Relaxed structures from a DFT study of Sn on Hf's site next to interstitial F in HfO2 (P21/c)

They can include metastable forms, forms that only their symmetry keeps from distorting, and reference structures, such as a clean host or a free molecule. Many lattices were held, and may come from another functional. Learned potentials proposed many of the starting structures, and made any amorphous part.

A supercell with the defect (1 F, 47 Hf, 96 O and 1 Sn atoms, charge -3), relaxed in r2SCAN:
145
Lattice="-4.2489 10.3633 -5.2169 4.2489 10.3633 5.2169 11.0918 -5.1816 -5.2374" pbc="T T T"
Hf 7.79 5.424 -8.915
F 8.111 7.551 -8.487
O 6.055 6.473 -7.933
O 6.635 3.808 -7.742
O 6.562 9.109 -7.702
O 8.477 0.842 -7.04
O 3.341 6.04 -7.013
O 8.434 11.24 -6.967
O 8.408 5.842 -6.871
Hf 5.096 4.975 -6.764
Hf 5.054 10.16 -6.741
Hf 7.344 7.548 -6.407
Hf 7.314 2.359 -6.334
Hf 2.164 7.565 -6.295
O 3.914 3.454 -6.074
O 9.054 8.617 -6.081
O 9.005 -1.706 -6.013
O 9.059 3.349 -6.027
O -1.225 8.675 -5.995
O 3.882 8.651 -6.021
O 10.792 -3.879 -5.352
O 5.743 1.243 -5.374
O 0.811 11.479 -5.422
O 10.85 11.634 -5.352
O 10.844 1.251 -5.346
O 0.619 6.409 -5.328
O 5.734 6.439 -5.347
O 10.825 6.445 -5.277
O 5.733 11.621 -5.337
O 6.232 3.92 -5.145
O 1.105 9.031 -5.057
O 6.224 9.097 -5.132
O -2.019 11.395 -4.978
O 8.03 1.714 -4.416
O 2.947 6.883 -4.424
O 8.024 6.941 -4.431
O 2.969 12.089 -4.421
O 8.036 12.109 -4.409
Hf 4.659 2.8 -4.176
Hf 4.674 7.972 -4.157
Hf 9.802 -2.371 -4.127
Hf 9.758 2.791 -4.139
Hf -0.459 7.975 -4.101
Hf 9.761 7.977 -4.141
Sn -0.646 13.068 -4.134
Hf 4.651 13.178 -4.143
Hf 9.774 13.178 -4.144
Hf 6.854 0.212 -3.7
Hf 11.982 0.231 -3.692
Hf 1.761 5.383 -3.705
Hf 6.873 5.403 -3.738
Hf 11.976 5.408 -3.696
Hf 1.777 10.576 -3.697
Hf 6.877 10.573 -3.735
Hf 11.979 10.567 -3.715
Hf 6.874 15.774 -3.697
O 8.604 4.331 -3.456
O 8.603 9.509 -3.455
O 8.548 -0.892 -3.422
O 3.476 4.293 -3.45
O 3.491 9.471 -3.422
O 3.473 14.681 -3.428
O 8.576 14.676 -3.44
O -1.656 9.399 -3.313
O 5.305 1.346 -2.779
O 5.331 11.698 -2.751
O 10.412 11.676 -2.752
O 10.391 1.368 -2.718
O 0.173 6.465 -2.724
O 5.301 6.503 -2.735
O 10.409 6.526 -2.708
O 5.299 16.896 -2.728
O 5.795 3.84 -2.569
O 5.745 -1.312 -2.473
O 0.657 3.83 -2.541
O 10.908 3.87 -2.503
O 0.701 8.945 -2.487
O 5.81 9.014 -2.526
O 10.892 9.023 -2.482
O 0.318 11.486 -2.513
O 5.781 14.225 -2.518
O 0.802 14.332 -2.332
O 2.636 1.041 -2.123
O 7.622 0.894 -1.844
O 7.617 6.046 -1.839
O 2.512 6.071 -1.822
O 12.728 6.07 -1.811
O 7.621 11.217 -1.849
O 2.64 11.322 -1.841
O 2.551 16.483 -1.834
Hf 4.163 -0.187 -1.523
Hf -0.878 4.943 -1.517
Hf 4.227 4.931 -1.526
Hf 9.334 4.971 -1.536
Hf -0.873 10.106 -1.466
Hf 4.235 10.14 -1.55
Hf 9.326 10.136 -1.54
Hf -0.885 15.349 -1.532
Hf 4.208 15.335 -1.539
Hf 1.341 2.282 -1.151
Hf 6.432 2.388 -1.105
Hf 11.535 2.39 -1.093
Hf 1.331 7.537 -1.083
Hf 6.418 7.526 -1.099
Hf 11.549 7.565 -1.074
Hf 1.321 12.729 -1.086
Hf 6.45 12.737 -1.138
Hf 1.332 17.931 -1.093
O 2.943 3.513 -0.893
O 8.202 3.441 -0.841
O 13.267 3.47 -0.825
O 8.141 8.628 -0.834
O 3.027 8.674 -0.804
O 3.057 13.846 -0.786
O 9.973 6.433 -0.118
O 4.809 6.464 -0.116
O 4.883 11.62 -0.137
O 5.486 4.015 -0.023
O 0.251 3.936 0.099
O 10.48 3.94 0.106
O 0.242 9.117 0.135
O 5.358 9.087 0.077
O 10.438 9.094 0.119
O 5.384 14.271 0.094
O 0.228 19.488 0.122
O 0.228 14.275 0.169
O 7.233 12.037 0.664
O 7.171 6.861 0.765
O 12.288 6.916 0.806
O 2.014 7 0.844
O 2.087 12.062 0.792
O 2.075 17.229 0.787
Hf 3.779 8.003 1.088
Hf 8.87 7.973 1.08
Hf 3.795 13.177 1.069
Hf 6.015 10.589 1.441
Hf 5.955 5.354 1.51
O 2.671 4.605 1.787
O 7.685 9.438 1.778
O 2.615 9.518 1.819
O 2.585 14.634 1.818
O 4.454 6.577 2.509
O 4.441 11.674 2.476
O 4.94 9.068 2.722
Hf 3.357 10.153 3.713
